Relaxed surfaces of GeMnFe2 (Fm-3m)

Miller indices refer to the conventional cell with roughly a = 5.6 Å. A slab's termination, or an adsorbate's site, needn't be the most stable one. Unless it was free, the lattice is the bulk crystal's, which may come from another functional.

A (110) slab (24 Fe, 12 Ge and 12 Mn atoms), relaxed in r2SCAN:
48
Lattice="6.954 0 0 2.318 6.6241 0 0 0 24.3173" pbc="T T F"
Fe 1.209 0.832 7.031
Fe 3.427 2.48 7.031
Fe 5.845 4.144 7.031
Fe 8.063 5.792 7.031
Ge 3.477 0 7.068
Mn 5.795 1.656 7.105
Ge 1.159 3.312 7.068
Mn 3.477 4.968 7.105
Fe 4.629 0.792 9.116
Mn 2.318 1.656 9.148
Fe 6.962 2.52 9.116
Fe 2.311 4.104 9.116
Mn 6.954 4.968 9.148
Fe 4.644 5.832 9.116
Ge 0 0 9.156
Ge 4.636 3.312 9.156
Ge 3.477 0 11.149
Ge 1.159 3.312 11.149
Fe 1.161 0.788 11.161
Mn 5.795 1.656 11.157
Fe 3.475 2.524 11.161
Fe 5.797 4.1 11.161
Mn 3.477 4.968 11.157
Fe 8.111 5.836 11.161
Ge 0 0 13.168
Fe 4.638 0.788 13.156
Mn 2.318 1.656 13.16
Fe 6.952 2.524 13.156
Ge 4.636 3.312 13.168
Fe 2.32 4.1 13.156
Mn 6.954 4.968 13.16
Fe 4.634 5.836 13.156
Ge 3.477 0 15.161
Fe 1.152 0.792 15.201
Mn 5.795 1.656 15.169
Fe 3.484 2.52 15.201
Ge 1.159 3.312 15.161
Fe 5.788 4.104 15.201
Mn 3.477 4.968 15.169
Fe 8.121 5.832 15.201
Ge 0 0 17.25
Mn 2.318 1.656 17.212
Ge 4.636 3.312 17.25
Mn 6.954 4.968 17.212
Fe 4.686 0.832 17.286
Fe 6.904 2.48 17.286
Fe 2.368 4.144 17.286
Fe 4.586 5.792 17.286

A (331) slab (32 Fe, 16 Ge and 16 Mn atoms, net moment 2.3 μB), relaxed in r2SCAN:
64
Lattice="4.0149 0 0 0 17.6024 0 0 0 24.7477" pbc="T T F"
Fe 2.007 1.192 6.62
Mn 0 2.959 6.697
Ge 0 17.451 7.155
Fe 2.007 15.987 7.468
Mn 2.007 5.555 7.579
Ge 2.007 8.163 7.85
Fe 0 9.573 7.813
Mn 0 14.552 8.09
Ge 2.007 3.096 8.277
Fe 2.007 13.139 8.417
Fe 0 6.876 8.603
Mn 2.007 0.36 8.958
Fe 0 1.805 9.042
Ge 0 11.857 8.997
Fe 0 4.512 9.059
Fe 2.007 10.351 9.216
Fe 0 16.631 9.545
Ge 2.007 15.227 9.97
Mn 0 8.952 10.115
Fe 2.007 4.879 10.312
Fe 2.007 7.538 10.289
Fe 0 13.91 10.533
Fe 2.007 2.416 10.597
Mn 2.007 12.412 10.871
Ge 0 6.243 11.069
Ge 0 1.035 11.42
Fe 0 11.039 11.377
Fe 2.007 17.341 11.354
Mn 0 3.547 11.673
Ge 2.007 9.669 11.863
Mn 0 16.041 12.042
Fe 2.007 14.491 12.296
Fe 0 8.3 12.452
Mn 2.007 6.75 12.706
Ge 0 13.122 12.885
Mn 2.007 1.641 13.075
Ge 2.007 4.154 13.327
Fe 0 5.451 13.394
Fe 2.007 11.753 13.371
Ge 2.007 16.548 13.678
Mn 0 10.379 13.877
Fe 0 2.773 14.151
Fe 2.007 8.881 14.214
Fe 0 0.31 14.436
Fe 0 15.253 14.458
Mn 2.007 13.839 14.633
Ge 0 7.564 14.778
Fe 2.007 6.16 15.202
Fe 0 12.441 15.532
Fe 2.007 0.677 15.689
Fe 2.007 3.384 15.706
Mn 0 4.829 15.79
Ge 2.007 10.934 15.751
Fe 2.007 15.915 16.144
Fe 0 9.653 16.331
Ge 0 2.093 16.471
Mn 2.007 8.239 16.657
Fe 2.007 13.219 16.934
Ge 0 14.628 16.898
Mn 0 17.237 17.169
Fe 0 6.804 17.28
Ge 2.007 5.34 17.593
Mn 2.007 2.23 18.051
Fe 0 3.997 18.128

A (100) slab (16 Fe, 8 Ge and 8 Mn atoms), relaxed in r2SCAN with the first 16 atoms held:
32
Lattice="4.0149 0 0 0 8.0853 0 0 0 24.2707" pbc="T T F"
Ge 0 0 9.989
Mn 2.007 2.021 9.989
Ge 0 4.043 9.989
Mn 2.007 6.064 9.989
Fe 2.007 0.015 11.393
Fe 0 1.978 11.433
Fe 2.007 4.058 11.393
Fe 0 6.021 11.433
Ge 2.007 1.994 12.837
Mn 0 4.015 12.837
Ge 2.007 6.036 12.837
Mn 0 8.058 12.837
Fe 0 2.009 14.241
Fe 0 6.052 14.241
Fe 2.007 3.972 14.282
Fe 2.007 8.015 14.282
Mn 0 0.175 6.917
Mn 0 4.217 6.917
Ge 2.007 2.085 7.078
Ge 2.007 6.128 7.078
Fe 0 2.11 8.474
Fe 2.007 4.035 8.504
Fe 0 6.153 8.474
Fe 2.007 8.078 8.504
Ge 0 0.023 15.69
Ge 0 4.066 15.69
Mn 2.007 1.892 15.753
Mn 2.007 5.935 15.753
Fe 0 2.196 17.337
Fe 2.007 3.841 17.308
Fe 0 6.239 17.337
Fe 2.007 7.884 17.308

A (111) slab (16 Fe, 8 Ge and 8 Mn atoms, net moment 3.5 μB), relaxed in r2SCAN with the first 10 atoms held:
32
Lattice="4.0149 0 0 0 6.954 0 0 0 27.5282" pbc="T T F"
Fe 0 0 12.037
Fe 2.007 3.477 12.037
Mn 2.007 1.159 12.9
Mn 0 4.636 12.9
Fe 0 2.318 13.764
Fe 2.007 5.795 13.764
Ge 0 0 14.557
Ge 2.007 3.477 14.557
Fe 2.007 1.159 15.349
Fe 0 4.636 15.349
Fe 0 6.922 7.287
Ge 2.007 1.251 7.835
Ge 0 4.589 7.989
Fe 0 2.278 8.599
Fe 2.007 5.871 8.635
Mn 2.007 3.493 9.39
Mn 0 6.94 9.636
Fe 2.007 1.174 10.414
Fe 0 4.615 10.444
Ge 0 2.308 11.234
Ge 2.007 5.801 11.244
Mn 2.007 5.791 16.199
Mn 0 2.319 16.322
Fe 2.007 3.533 17.218
Fe 0 6.869 17.181
Ge 2.007 1.206 17.712
Ge 0 4.563 18.04
Fe 2.007 5.981 18.703
Fe 0 2.009 19.014
Mn 2.007 3.741 19.882
Fe 2.007 0.988 20.164
Mn 0 6.143 20.199
